Relaxed structures: I4/mmm In(001) on Fm-3m BaS(100)

2 cells of In(001) on 1 of BaS(100), with [1-10] along [011]; the film is strained by −3.4% and −3.4% in the plane and +7.3% along its normal. The learned potential PET-MAD placed the film on the substrate, for up to three pairs of terminations. DFT then relaxed up to 6 Å on each side of the interface, with the rest of the substrate held and the rest of the film rigid, and the same atoms of each slab alone.

The interface (Ba6In10S6), relaxed in r2SCAN+rVV10:
22
Lattice="4.517 0 0 0 4.517 0 0 0 43.2" pbc="T T F"
S 0.002 0.002 7.038
Ba 2.262 2.259 7.032
Ba 0.004 0.004 10.171
S 2.26 2.264 10.163
S 0 0 13.38
Ba 2.259 2.259 13.38
Ba 0 0 16.574
S 2.259 2.259 16.574
Ba 2.259 2.25 19.752
S 0.001 4.509 19.786
S 2.259 2.246 22.886
Ba 0.001 4.504 22.977
In 2.283 2.221 25.712
In 0.033 4.469 26.536
In 0.045 2.202 28.767
In 2.3 4.454 28.768
In 2.326 2.134 31.352
In 0.068 4.393 31.352
In 0.067 2.128 33.838
In 2.325 4.387 33.838
In 2.325 2.132 36.319
In 0.067 4.391 36.319

The strained slab of I4/mmm In(001) alone (In10), relaxed in r2SCAN+rVV10:
10
Lattice="4.517 0 0 0 4.517 0 0 0 23.04" pbc="T T F"
In 2.311 2.139 6.568
In 0.053 4.398 6.572
In 0.051 2.134 9.008
In 2.31 4.393 9.013
In 2.321 2.154 11.512
In 0.063 4.412 11.512
In 0.062 2.148 13.999
In 2.321 4.406 13.999
In 2.32 2.151 16.479
In 0.062 4.41 16.479
